Relaxed surfaces of K2MgB4N4H20 (I41/a)

Miller indices refer to the conventional cell with roughly a = 9.6 Å, c = 13.6 Å. A slab's termination, or an adsorbate's site, needn't be the most stable one. Unless it was free, the lattice is the bulk crystal's, which may come from another functional.

A (112) slab (40 B, 200 H, 20 K, 10 Mg and 40 N atoms), relaxed in r2SCAN with the first 108 atoms held:
310
Lattice="9.511 0 0 0 13.4682 0 0 0 42.1647" pbc="T T F"
H 0.093 5.491 16.837
H 5.42 11.113 17.034
H 9.198 2.926 17.226
N 3.353 10.035 17.163
H 2.785 10.877 17.199
H 7.121 0.012 17.291
N 3.186 6.8 17.33
H 4.958 2.708 17.351
H 9.471 8.108 17.411
H 0.135 10.663 17.419
H 4.165 7.011 17.52
H 1.641 1.012 18.014
H 3.541 9.824 18.142
H 2.353 12.629 18.087
N 6.88 5.169 18.389
H 8.002 7.175 18.418
B 7.207 0.084 18.515
H 1.323 6.076 18.474
H 6.01 7.296 18.542
H 6.592 2.124 18.585
B 2.245 0.208 18.721
H 8.186 1.993 18.692
K 2.347 3.367 18.705
H 6.018 4.741 18.717
B 2.448 6.526 18.688
K 7.102 10.101 18.705
H 7.612 4.61 18.824
H 3.37 0.659 18.935
B 6.997 6.65 18.894
H 8.194 12.906 18.867
N 7.324 1.566 19.02
H 6.203 13.027 18.991
H 2.34 7.573 19.322
H 1.153 10.378 19.267
H 3.052 5.722 19.395
H 0.529 13.191 19.89
H 4.559 9.539 19.99
H 4.733 12.095 19.998
H 9.246 4.026 20.058
H 7.083 6.722 20.118
N 1.507 13.402 20.08
H 5.007 3.808 20.184
H 1.909 9.325 20.211
N 1.34 10.167 20.246
H 8.785 9.089 20.375
H 1.47 0.776 20.648
H 4.6 1.243 20.572
N 4.403 11.667 20.859
B 9.491 9.893 20.981
B 4.908 10.185 20.978
Mg 7.096 1.684 21.082
H 0.58 2.528 21.077
H 3.305 3.355 21.098
K 4.718 6.734 21.082
K 9.474 6.734 21.082
H 6.132 10.113 21.067
H 8.856 10.94 21.087
Mg 2.34 11.785 21.082
B 4.529 3.283 21.187
B 9.457 3.575 21.184
N 5.034 1.802 21.305
H 7.967 12.692 21.516
H 4.836 12.225 21.593
H 0.652 4.379 21.79
N 8.097 3.301 21.918
H 7.528 4.143 21.954
H 2.354 6.746 22.046
H 4.43 9.66 21.981
N 7.93 0.066 22.085
H 0.19 9.443 22.107
H 4.703 1.374 22.167
H 4.878 3.929 22.175
H 8.908 0.277 22.275
H 7.096 5.895 22.842
H 6.384 7.746 22.769
H 8.284 3.09 22.897
N 2.112 11.903 23.144
H 3.234 0.441 23.174
H 6.066 12.81 23.23
H 1.242 0.562 23.298
B 2.439 6.818 23.271
H 1.824 8.858 23.341
H 3.419 8.728 23.448
B 7.192 13.26 23.443
K 2.334 3.367 23.46
B 6.988 6.942 23.477
K 7.09 10.101 23.46
H 1.25 11.475 23.472
H 3.426 6.172 23.622
H 2.844 11.344 23.58
B 2.229 13.384 23.65
H 1.435 6.293 23.746
H 8.113 7.393 23.691
N 2.556 8.3 23.776
H 5.896 3.644 24.023
H 7.083 0.839 24.078
H 7.795 12.456 24.151
H 5.272 6.457 24.645
H 9.302 2.805 24.745
H 9.476 5.36 24.754
N 6.25 6.668 24.835
H 4.478 10.76 24.814
H 0.239 10.542 24.939
H 2.315 13.456 24.874
H 6.652 2.591 24.966
N 6.083 3.433 25.002
H 4.017 2.355 25.131
H 9.343 7.977 25.328
H 6.98 13.243 8.129
H 2.164 0.084 8.256
H 6.875 2.171 8.935
H 8.451 1.927 9.176
B 7.315 0.098 9.263
K 7.007 10.784 9.299
H 2.781 11.94 9.268
B 2.571 13.169 9.334
N 7.533 1.631 9.485
H 3.638 0.234 9.622
H 8.341 12.966 9.562
H 1.501 10.011 9.918
H 6.431 13.182 10.044
H 0.599 13.276 10.219
H 4.584 9.475 10.361
N 1.556 13.396 10.536
H 8.792 9.008 10.584
H 4.746 12.026 10.746
H 4.599 1.633 10.827
H 1.6 0.874 10.894
H 9.129 4.302 10.874
N 1.386 9.985 10.927
H 5.533 4.182 10.968
H 1.949 9.196 11.231
B 9.394 9.811 11.323
H 8.806 10.887 11.264
H 3.611 3.901 11.426
B 4.932 9.972 11.434
Mg 7.116 1.734 11.518
H 6.16 9.848 11.523
N 4.447 11.455 11.535
Mg 2.36 11.774 11.501
N 5.044 2.042 11.648
H 0.551 2.736 11.694
B 4.764 3.581 11.725
K 4.663 6.532 11.745
B 9.364 3.718 11.929
K 9.166 6.757 11.975
H 8.034 12.794 11.966
H 4.854 11.919 12.344
H 4.628 1.534 12.425
H 2.216 7.058 12.416
H 4.451 9.311 12.352
H 9.32 9.4 12.482
N 7.981 0.142 12.568
N 8.021 3.268 12.595
H 8.956 0.392 12.724
H 7.389 4.054 12.712
H 0.496 4.478 12.664
H 4.98 3.992 12.87
H 6.303 7.748 13.319
H 7.062 5.917 13.374
H 8.207 2.943 13.541
H 3.299 0.401 13.636
N 2.048 11.934 13.582
B 2.296 7.042 13.657
H 1.313 0.628 13.787
K 2.364 3.136 13.78
H 6.167 12.827 13.75
H 3.367 8.883 13.913
H 1.772 9.087 13.924
H 1.133 11.591 13.862
B 7.306 13.264 13.934
H 3.228 6.304 13.974
B 6.901 6.943 14.031
K 6.97 10.144 14.014
H 1.259 6.562 14.097
H 2.701 11.314 14.056
B 2.266 13.392 14.111
H 8.003 7.422 14.29
N 2.507 8.466 14.259
H 5.962 3.56 14.518
H 7.228 0.8 14.637
H 7.939 12.419 14.57
H 9.319 2.798 15.241
H 0.006 5.348 15.238
H 5.198 6.317 15.162
H 4.488 10.776 15.304
H 2.367 13.438 15.338
N 6.156 6.601 15.357
H 0.261 10.537 15.427
H 6.695 2.536 15.511
N 6.134 3.384 15.506
H 4.027 2.381 15.624
H 9.368 7.975 15.82
H 6.059 7.431 15.937
N 9.175 4.933 16.1
B 4.76 3.162 16.227
B 0.169 3.447 16.218
K 4.746 0.021 16.298
K 9.503 0.022 16.308
H 1.396 3.376 16.286
H 4.161 4.231 16.329
Mg 7.109 5.018 16.33
Mg 2.347 8.427 16.334
H 5.343 9.268 16.304
H 8.071 10.085 16.345
B 9.296 10.017 16.431
B 4.708 10.315 16.426
N 0.29 8.535 16.551
H 3.226 5.95 16.772
H 6.214 7.514 25.398
N 9.141 4.934 25.616
B 4.724 3.159 25.734
B 0.098 3.437 25.756
H 4.086 4.205 25.841
Mg 7.078 5.05 25.843
Mg 2.339 8.425 25.825
H 5.36 9.272 25.819
K 4.669 0.012 25.9
K 9.433 0.154 25.874
H 1.315 3.335 25.918
B 9.282 10.018 25.945
H 8.057 10.078 25.862
B 4.709 10.306 25.932
N 0.275 8.53 26.061
H 3.397 6.013 26.17
H 0.081 5.482 26.346
H 5.405 11.124 26.529
H 9.049 2.917 26.719
N 3.361 10.012 26.683
H 2.805 10.861 26.75
N 3.306 6.836 26.761
H 4.94 2.711 26.859
H 4.265 7.125 26.944
H 9.432 8.116 26.918
H 0.125 10.661 26.933
H 7.035 0.092 26.964
H 1.907 0.926 27.387
H 2.526 12.524 27.538
H 3.564 9.778 27.653
H 1.508 5.943 27.84
N 6.697 5.262 27.885
H 8.027 7.13 27.871
H 5.759 4.955 28.126
B 2.597 6.451 28.09
H 6.072 7.472 28.056
B 2.383 0.098 28.168
B 7.138 0.089 28.194
K 7.095 10.272 28.205
K 2.574 3.21 28.335
H 7.905 2.071 28.404
H 7.295 4.616 28.398
B 6.986 6.716 28.376
H 3.489 0.506 28.521
H 6.302 2.026 28.478
H 8.189 12.975 28.468
H 6.201 12.902 28.649
N 7.134 1.534 28.798
H 3.235 5.645 28.766
H 2.42 7.461 28.781
H 1.364 10.456 28.854
H 0.543 13.053 29.13
N 1.484 13.307 29.42
H 8.878 4.196 29.452
H 7.127 6.791 29.605
H 8.965 9.008 29.555
H 4.349 9.356 29.638
H 0.423 2.541 29.683
H 4.909 3.685 29.744
N 1.435 10.206 29.839
H 4.744 11.912 29.826
H 2.094 9.433 29.85
H 1.359 0.695 29.955
K 0.179 6.614 29.967
B 0.054 3.561 30.251
B 0.027 9.767 30.337
H 1.055 4.229 30.542
K 4.729 6.766 30.452
H 8.817 10.759 30.459
H 6.039 9.745 30.569
B 4.81 9.92 30.628
N 4.382 11.42 30.641
Mg 2.318 11.917 30.737
Mg 7.268 1.748 30.884
H 8.237 12.733 30.949
B 5.096 3.812 30.957
H 6.068 4.564 31.1
H 4.642 1.772 31.448
H 4.102 4.358 31.448
H 0.117 9.195 31.431
H 4.799 11.926 31.421
N 8.693 3.169 31.486
N 8.216 0.044 31.599
H 3.176 0.311 31.621
N 5.419 2.414 31.587
H 4.407 9.344 31.643
H 9.193 0.298 31.74
H 8.238 3.972 31.905
H 9.281 2.77 32.213
H 1.452 1.061 32.26
B 2.368 0.311 32.571
H 5.472 2.486 32.599
K 7.43 10.312 32.592
N 1.801 12.292 32.703
H 6.434 12.679 32.773
B 7.537 13.198 32.983
H 0.851 12.305 33.057
H 2.334 11.779 33.395
H 2.94 0.701 33.566
H 7.373 0.765 33.601
H 8.215 12.431 33.687
